Relaxed structures: amorphous C42B41N17 at 2.304 g/cm³

A learned potential made each cell by melting and quenching, and DFT then relaxed it at 0 K.

A cell of the glass, at a fixed density (41 B, 42 C and 17 N atoms), relaxed in r2SCAN+rVV10:
100
Lattice="9.4898 0 0 0 9.4898 0 0 0 9.4898" pbc="T T T"
C 6.969 7.715 0.03
B 5.767 8.817 0.219
C 9.094 1.102 0.37
C 6.696 2.182 0.393
C 1.979 1.717 0.54
C 4.32 2.396 0.514
N 2.002 5.972 0.685
N 4.58 6.334 0.766
N 8.236 4.634 1.122
B 3.238 6.397 1.235
B 8.578 6.121 1.352
C 7.126 6.968 1.449
C 9.157 0.324 1.539
N 5.302 9.211 1.464
C 6.795 2.755 1.692
C 2.144 1.113 1.847
B 5.676 6.317 1.768
C 4.385 2.481 1.923
B 8.161 3.527 2.038
B 1.505 5.848 2.159
B 1.035 0.161 2.288
C 5.604 3.049 2.398
N 0.163 6.491 2.373
B 8.081 9.303 2.559
B 3.279 1.724 2.726
N 2.852 6.729 2.653
C 7.283 7.954 2.652
B 5.946 8.955 2.657
C 9.168 3.119 3.145
C 1.761 4.632 3.143
C 5.221 5.742 3.137
B 5.79 4.259 3.365
B 0.154 7.388 3.473
B 2.533 7.944 3.493
C 0.921 3.571 3.562
C 3.739 5.898 3.586
C 1.127 8.641 3.632
C 7.89 0.821 3.768
B 9.052 1.785 3.9
C 2.868 4.776 3.945
C 7.31 7.304 4.132
C 5.703 9.464 4.161
B 3.072 1.734 4.439
N 3.653 8.151 4.374
C 6.711 1.018 4.451
B 6.22 6.068 4.471
C 6.684 4.485 4.6
C 8.638 6.789 4.557
B 1.569 2.639 4.698
B 4.267 6.904 4.695
B 4.28 9.422 4.674
N 0.655 1.444 4.789
B 1.034 0.065 4.958
B 6.71 8.558 5.019
B 5.584 3.479 5.24
B 7.465 3.405 5.303
B 2.961 4.05 5.322
N 3.522 0.865 5.503
C 6.394 2.143 5.46
C 8.964 5.855 5.594
B 0.216 4.373 5.808
C 5.3 6.501 5.807
N 8.648 3.367 6.116
C 1.655 3.819 6.133
C 4.344 3.891 6.117
N 1.5 9.121 6.319
B 2.861 0.003 6.482
N 6.846 8.533 6.472
B 4.455 5.501 6.601
C 6.418 1.91 6.923
C 8.419 5.874 6.898
B 6.126 7.35 6.869
B 8.827 2.346 7.123
B 7.864 9.291 7.198
C 4.229 3.029 7.282
C 1.786 3.075 7.381
B 0.849 8.375 7.389
C 7.653 1.321 7.516
N 3.699 8.719 7.496
C 5.415 2.401 7.776
N 3.814 6.039 7.833
B 3.076 7.3 7.78
N 8.964 8.53 7.801
B 7.314 5.706 7.926
C 3.028 2.805 7.995
C 0.62 2.561 8.077
N 1.696 7.414 8.096
B 8.983 5.503 8.307
B 4.732 9.014 8.305
B 9.19 3.778 8.45
C 6.247 6.772 8.364
B 4.869 6.27 8.856
B 8.446 7.796 8.922
B 7.812 1.523 9.106
C 5.48 2.326 9.219
B 7.967 4.467 9.19
B 1.218 6.647 9.231
C 0.759 1.711 9.313
C 3.077 2.3 9.344
N 9.252 6.64 9.419

A cell of the glass, at a fixed density (41 B, 42 C and 17 N atoms), relaxed in r2SCAN+rVV10:
100
Lattice="9.4898 0 0 0 9.4898 0 0 0 9.4898" pbc="T T T"
C 9.23 1.081 0.208
C 7.03 5.351 0.278
C 8.753 7.439 0.311
C 4.106 5.523 0.66
C 2.531 1.592 1.047
N 1.916 4.097 0.98
B 5.251 8.595 1.069
N 6.546 9.322 1.063
C 6.479 2.396 1.198
B 2.617 5.387 1.177
N 8.835 0.86 1.467
C 6.455 5.434 1.593
C 9.109 7.238 1.648
B 2.697 0.116 1.686
C 5.015 5.009 1.687
B 7.22 0.976 1.758
B 2.436 2.999 1.797
B 7.559 3.213 1.895
B 1.1 7.668 1.935
C 2.164 6.545 2.118
C 3.977 8.677 2.076
N 1.433 9.047 2.108
B 5.306 2.591 2.26
B 0.378 0.507 2.439
C 8.528 6.404 2.638
C 4.647 3.963 2.693
C 7.135 5.897 2.733
B 3.431 7.29 2.696
N 8.494 3.149 2.818
C 3.165 3.464 3.156
B 1.442 5.632 3.205
B 4.771 9.414 3.19
C 4.803 1.484 3.309
N 7.23 1.085 3.411
B 8.527 1.884 3.446
C 9.469 5.899 3.617
N 0.162 1.001 3.764
B 3.51 2.062 3.908
C 2.249 4.484 3.946
N 3.998 6.673 3.891
B 6.093 1.88 4.042
C 6.438 5.749 4.071
B 5.435 6.997 4.107
B 5.469 4.38 4.189
C 5.662 8.59 4.2
B 7.073 9.295 4.185
B 3.468 5.463 4.522
C 9.002 5.279 4.744
B 0.026 9.442 4.785
N 2.703 1.355 4.893
C 6.327 3.132 4.9
C 1.468 3.709 4.939
N 8.152 8.967 5.045
B 7.522 5.342 5.241
C 0.214 4.149 5.303
C 7.487 3.694 5.412
C 4.342 4.654 5.411
B 2.484 9.472 5.418
B 1.742 2.271 5.475
N 1.16 8.829 5.467
B 5.203 8.627 5.718
C 8.748 3.25 5.915
N 3.645 8.788 6.236
B 7.746 8.406 6.309
B 0.766 7.698 6.4
C 4.517 3.92 6.522
C 0.955 1.821 6.741
B 6.008 3.246 6.681
N 1.852 6.825 6.711
C 9.057 2.202 6.789
C 7.353 5.581 6.814
C 6.246 8.585 6.817
B 3.142 7.507 6.906
C 8.841 7.666 7.149
C 4.046 0.41 7.285
B 5.592 0.615 7.337
C 6.611 4.54 7.457
B 7.92 1.572 7.631
C 6.387 1.969 7.641
B 2.444 5.772 7.593
C 8.142 6.389 7.612
B 3.664 3.79 7.789
C 1.658 1.329 7.857
N 3.655 6.603 7.888
C 3.061 1.072 7.964
N 2.304 4.371 8.012
B 6.1 8.46 8.364
B 8.825 8.421 8.601
C 8.264 0.505 8.745
C 6.316 4.508 8.85
N 4.307 2.998 9.001
B 5.98 2.684 9.114
B 1.609 3.637 9.145
B 8.038 6.278 9.136
B 4.363 6.71 9.108
B 1.147 1.772 9.3
B 3.41 1.874 9.295
N 5.169 7.861 9.324
C 7.069 9.269 9.267
B 4.828 4.317 9.37

A cell of the glass, at a fixed density (41 B, 42 C and 17 N atoms), relaxed in r2SCAN+rVV10:
100
Lattice="9.4898 0 0 0 9.4898 0 0 0 9.4898" pbc="T T T"
B 5.855 0.761 0.31
N 1.036 3.834 0.339
N 7.102 0.023 0.35
B 0.716 2.449 0.42
B 7.808 5.805 0.364
N 7.413 4.433 0.482
B 7.56 8.157 0.472
C 3.919 8.311 0.462
B 4.235 0.275 0.638
C 8.693 2.219 0.823
N 9.097 5.951 0.948
C 3.47 5.958 1.044
B 4.169 3.28 1.05
B 7.78 0.995 1.33
C 4.086 7.219 1.336
C 8.257 3.618 1.382
B 0.217 4.632 1.371
N 8.549 8.069 1.624
C 9.306 6.972 1.777
C 4.932 1.006 1.881
B 4.129 4.804 1.92
C 4.243 2.214 2.217
C 5.069 7.099 2.368
B 5.98 0.172 2.62
N 1.058 5.055 2.554
C 5.314 5.68 2.597
N 7.342 0.626 2.685
B 7.951 3.426 2.908
B 0.864 6.458 2.868
C 5.914 8.122 2.856
B 8.191 8.854 3.002
B 1.948 4.096 3.115
C 0.903 3.026 3.248
C 9.231 2.529 3.37
C 6.38 5.37 3.394
C 3.985 2.715 3.514
C 3.425 4.08 3.54
N 7.057 7.847 3.558
N 9.347 9.301 3.84
C 6.881 4.033 3.872
C 1.554 7.223 3.903
B 9.208 1.201 4.228
B 7.034 6.543 4.153
B 1.06 8.6 4.255
B 3.547 5.173 4.621
B 2.798 6.696 4.575
B 5.868 3.102 4.713
C 4.573 2.204 4.751
B 3.539 9.01 5.216
C 2.021 9.406 5.19
B 4.755 0.74 5.309
N 3.765 7.564 5.309
B 7.399 4.452 5.477
B 1.432 1.164 5.728
C 9.353 1.726 5.671
C 7.238 6.215 5.671
C 8.836 4.236 6.028
N 4.391 5.276 6.03
B 4.752 6.814 6.002
C 0.143 3.119 6.138
N 6.362 3.348 6.054
C 2.301 2.254 6.288
C 8.54 6.561 6.263
B 3.831 2.218 6.388
C 5.895 0.568 6.5
C 9.37 5.47 6.463
C 6.67 8.745 6.513
C 8.044 8.925 6.498
C 1.468 3.29 6.647
C 6.158 7.242 6.585
C 8.962 7.833 6.603
B 8.776 0.773 6.724
B 6.552 2.097 6.888
B 5.437 4.325 6.863
B 1.772 9.267 6.937
B 3.441 4.573 6.992
C 4.467 0.748 7.129
C 1.097 5.639 7.103
C 0.825 8.021 7.076
C 1.938 4.489 7.336
N 4.257 3.456 7.433
C 1.518 6.891 7.525
B 3.354 9.169 7.562
N 6.159 5.049 7.94
B 6.424 6.476 8.017
N 9.184 1.076 8.087
B 1.092 0.836 8.268
C 7.025 2.553 8.28
C 2.591 6.949 8.493
B 4.522 1.173 8.694
B 6.853 4.045 8.731
C 3.354 8.097 8.677
B 8.316 1.926 8.832
B 4.242 2.887 8.875
B 1.881 4.589 9.005
B 5.794 2.283 9.226
N 7.158 6.94 9.225
N 1.715 1.484 9.401
C 2.657 5.863 9.418
B 3.124 1.742 9.488

A cell of the glass, at a fixed density (41 B, 42 C and 17 N atoms), relaxed in r2SCAN+rVV10:
100
Lattice="9.4898 0 0 0 9.4898 0 0 0 9.4898" pbc="T T T"
C 7.502 7.476 0.057
C 6.364 8.291 0.15
B 4.696 1.288 0.219
C 1.4 4.453 0.253
B 1.335 6.087 0.429
B 6.649 5.043 0.693
B 1.364 0.635 1.074
C 0.249 1.792 1.177
N 5.369 4.929 1.217
C 7.995 6.892 1.237
C 9.332 6.271 1.27
C 5.896 8.746 1.379
C 5.174 0.524 1.613
C 0.918 4.074 1.766
C 2.255 6.109 2.027
B 8.866 0.778 2.089
C 9.32 5.085 2.121
C 0.418 2.801 2.157
B 4.924 4.008 2.254
B 2.391 4.616 2.337
B 6.164 1.523 2.399
C 7.118 6.925 2.402
C 1.613 9.259 2.356
C 6.114 7.925 2.483
B 0.872 6.549 2.586
N 7.602 1.057 2.711
N 5.456 2.747 2.68
N 3.504 3.827 2.7
B 3.192 7.085 2.697
C 0.277 9.22 2.738
C 2.816 8.606 2.861
B 4.174 9.484 2.95
B 4.049 2.507 3.123
C 8.347 4.943 3.106
C 7.252 5.843 3.313
B 9.253 2.689 3.611
C 5.156 8.198 3.618
N 3.665 1.276 3.712
B 9.264 8.295 3.836
C 4.239 6.937 3.868
N 0.493 7.049 3.894
B 7.425 0.394 3.994
C 8.291 3.873 4.09
C 6.338 5.305 4.28
C 2.92 7.647 4.438
B 4.812 5.621 4.588
N 6.195 0.794 4.653
C 6.936 4.08 4.737
N 8.219 8.839 4.671
N 0.486 2.397 4.828
B 2.993 0.998 4.923
B 1.514 7.213 4.909
B 5.662 8.933 4.852
B 0.073 3.751 5.146
B 1.721 1.958 5.436
C 6.265 3.256 5.616
C 4.058 4.558 5.581
B 6.454 1.726 5.757
N 3.638 0.061 5.949
B 3.444 8.136 5.853
B 7.669 8.349 5.917
B 2.545 4.191 5.966
C 0.957 4.664 6.022
C 4.956 3.584 6.133
N 6.173 8.234 6.089
N 1.09 7.249 6.292
B 0.351 5.994 6.569
C 2.181 2.731 6.715
N 6.738 1.148 7
N 3.935 7.2 7.03
B 3.942 0.747 7.218
B 1.101 3.673 7.248
B 5.248 7.729 7.222
N 8.123 8.543 7.311
B 6.701 9.21 7.315
B 4.602 2.746 7.433
C 3.171 2.067 7.572
B 1.369 7.717 7.644
C 8.785 5.992 7.654
B 9.103 0.019 7.954
C 7.423 1.905 7.975
B 3.213 6.405 8.169
B 8.16 7.233 8.159
C 8.642 1.43 8.342
C 1.013 9.081 8.252
C 5.663 8.673 8.434
C 4.681 0.303 8.466
B 8.682 4.732 8.498
N 1.948 6.767 8.642
C 0.48 3.734 8.697
B 3.15 0.9 8.842
B 6.72 3.034 8.752
N 3.671 5.052 8.826
C 5.164 2.895 8.931
B 3.543 2.633 9.093
C 1.805 0.278 9.164
B 0.01 2.344 9.217
C 7.397 4.311 9.202
C 2.819 4.103 9.331
B 4.922 4.417 9.385

A cell of the glass, at a fixed density (41 B, 42 C and 17 N atoms), relaxed in r2SCAN+rVV10:
100
Lattice="9.4898 0 0 0 9.4898 0 0 0 9.4898" pbc="T T T"
B 3.734 2.655 0.028
C 6.137 7.215 0.048
C 8.545 8.453 0.005
C 8.683 1.907 0.102
C 4.84 6.748 0.135
B 3.017 4.978 0.164
B 6.187 8.773 0.193
N 2.354 0.805 0.345
C 4.559 5.316 0.343
C 2.262 2.326 0.352
B 3.619 0.276 0.932
N 4.609 2.879 1.216
C 9.121 9.036 1.191
B 9.315 1.094 1.267
C 1.543 7.357 1.335
B 5.202 4.262 1.367
C 1.782 3.292 1.476
C 2.384 4.575 1.529
N 6.521 9.244 1.544
C 0.74 8.351 1.888
B 7.761 9.331 2.148
B 4.555 1.931 2.344
N 6.378 4.389 2.263
C 4.078 0.356 2.386
B 5.434 9.02 2.483
B 2.377 6.908 2.553
C 0.264 1.595 2.687
B 1.115 2.848 2.723
C 2.293 5.383 2.7
B 7.185 5.474 2.801
B 6.518 3.26 3.126
C 1.233 8.817 3.15
B 6.916 7.084 3.295
N 5.703 7.956 3.398
N 7.819 0.336 3.529
B 8.386 1.659 3.499
C 5.354 2.367 3.542
N 8.454 5.188 3.516
C 0.963 0.625 3.631
C 2.381 8.017 3.697
B 3.508 9.182 3.728
C 1.681 4.915 3.875
N 8.162 7.511 3.943
N 1.408 3.544 3.978
C 7.7 2.898 4.124
B 9.059 6.349 4.124
B 8.581 4.091 4.421
B 8.038 8.867 4.545
C 5.591 1.975 4.841
C 1.076 5.894 4.845
B 5.242 8.098 4.762
C 1.405 1.096 4.882
N 4.32 9.238 4.968
B 1.635 2.621 5.119
B 2.033 7.191 5.074
C 6.869 2.51 5.271
B 5.117 0.75 5.633
C 5.714 7.102 5.786
C 9.116 4.219 5.876
N 8.206 9.104 5.99
B 1.54 0.18 6.115
C 0.767 5.157 6.197
N 3.11 6.786 6.181
N 1.16 8.181 6.196
N 2.261 3.061 6.346
B 4.494 6.254 6.269
B 9.133 8.01 6.298
B 6.95 6.581 6.475
C 7.267 2.753 6.578
N 8.408 6.802 6.559
C 8.353 3.668 6.863
C 5.873 0.498 7.003
B 1.906 4.321 6.979
C 5.123 4.887 6.984
B 2.339 7.54 7.062
B 7.212 9.209 7.087
B 2.775 2.036 7.236
B 9.425 5.998 7.234
N 2.045 0.763 7.333
C 6.393 5.415 7.329
B 6.826 1.717 7.573
B 4.958 3.506 7.706
C 4.123 2.227 8.044
B 4.871 0.793 8.137
B 8.324 4.151 8.379
C 2.13 4.487 8.527
C 2.488 7.962 8.546
B 2.152 0.046 8.585
C 7.067 5.055 8.661
C 0.178 6.366 8.702
C 7.686 9.264 8.676
C 7.732 1.249 8.772
B 5.587 4.567 8.826
B 3.943 7.9 9.117
C 9.169 3.198 9.221
B 1.208 3.386 9.271
C 7.267 6.406 9.278
B 1.521 6.908 9.327
C 8.527 7.002 9.256
N 4.678 9.298 9.299

A cell of the glass, at a fixed density (41 B, 42 C and 17 N atoms), relaxed in r2SCAN+rVV10:
100
Lattice="9.4898 0 0 0 9.4898 0 0 0 9.4898" pbc="T T T"
C 6.365 4.647 0.022
C 8.422 1.607 0.064
C 3.542 2.575 0.055
C 3.36 7.26 0.109
B 4.714 6.63 0.43
B 2.094 2.957 0.477
B 0.128 6.31 0.689
B 4.69 2.087 0.879
C 6.238 2.403 1.011
C 0.923 5.058 0.97
B 2.464 8.189 1.047
B 8.036 8.638 0.978
C 5.655 9.394 1.014
C 3.041 0.181 1.146
C 4.382 0.628 1.172
C 8.16 0.749 1.215
C 6.128 3.92 1.26
C 6.679 1.022 1.629
C 5.439 7.036 1.724
C 1.126 8.233 1.705
N 1.737 2.491 1.863
B 1.914 1.073 1.966
C 0.101 7.16 2.011
C 5.695 8.324 2.071
N 8.333 7.868 2.202
C 5.488 4.508 2.323
C 0.92 4.85 2.345
C 0.897 0.032 2.547
C 5.377 5.91 2.541
B 8.947 0.656 2.584
B 1.188 3.419 2.797
C 6.604 0.827 3.128
C 0.435 6.093 3.132
B 4.56 3.806 3.339
B 7.618 7.926 3.403
C 6.261 8.785 3.372
N 8.01 1.127 3.645
B 4.501 6.145 3.767
B 1.414 9.154 3.944
C 5.676 1.637 3.992
C 4.499 2.397 3.955
N 3.848 4.9 3.992
N 0.747 2.955 4.085
B 1.551 6.578 4.219
B 8.904 6.039 4.341
N 2.054 7.899 4.298
N 7.985 7.138 4.558
N 4.421 7.315 4.582
B 5.533 8.237 4.697
B 7.841 1.719 4.933
B 0.686 1.815 4.941
N 1.26 0.556 5.049
B 9.363 3.605 5.004
B 3.32 8.105 5.02
B 3.013 4.775 5.099
C 6.321 1.64 5.303
C 3.91 2.44 5.381
N 1.966 5.694 5.359
C 9.022 4.987 5.498
N 8.967 2.317 5.772
N 3.137 3.592 5.848
B 7.301 7.318 5.837
C 6.195 8.441 6.094
B 6.624 0.374 6.185
B 3.247 1.206 6.205
B 5.229 2.2 6.214
C 3.38 9.167 6.163
B 0.963 5.168 6.252
B 1.814 9.372 6.254
B 8.048 5.033 6.708
B 2.245 3.392 6.915
C 7.318 6.342 7.013
C 0.998 8.414 7.116
C 2.331 1.93 7.344
B 8.835 2.624 7.257
N 7.233 0.849 7.391
B 3.976 8.327 7.362
C 9.14 8.547 7.352
N 8.071 3.834 7.525
C 5.492 8.076 7.509
N 5.152 2.132 7.604
B 8.553 0.405 7.668
C 1.712 7.343 7.723
B 6.041 6.57 7.834
B 1.336 4.475 7.872
B 6.453 1.772 8.127
B 0.89 6.104 8.069
B 3.815 2.302 8.154
B 8.31 7.437 8.203
C 2.969 7.555 8.263
C 9.41 1.599 8.424
C 1.426 1.467 8.514
B 7.309 3.785 8.709
N 9.23 6.473 8.848
B 6.14 8.605 8.975
C 5.612 5.741 9.078
N 7.455 8.147 9.247
C 7.197 2.367 9.326
C 1.338 4.197 9.374
B 2.53 1.191 9.471
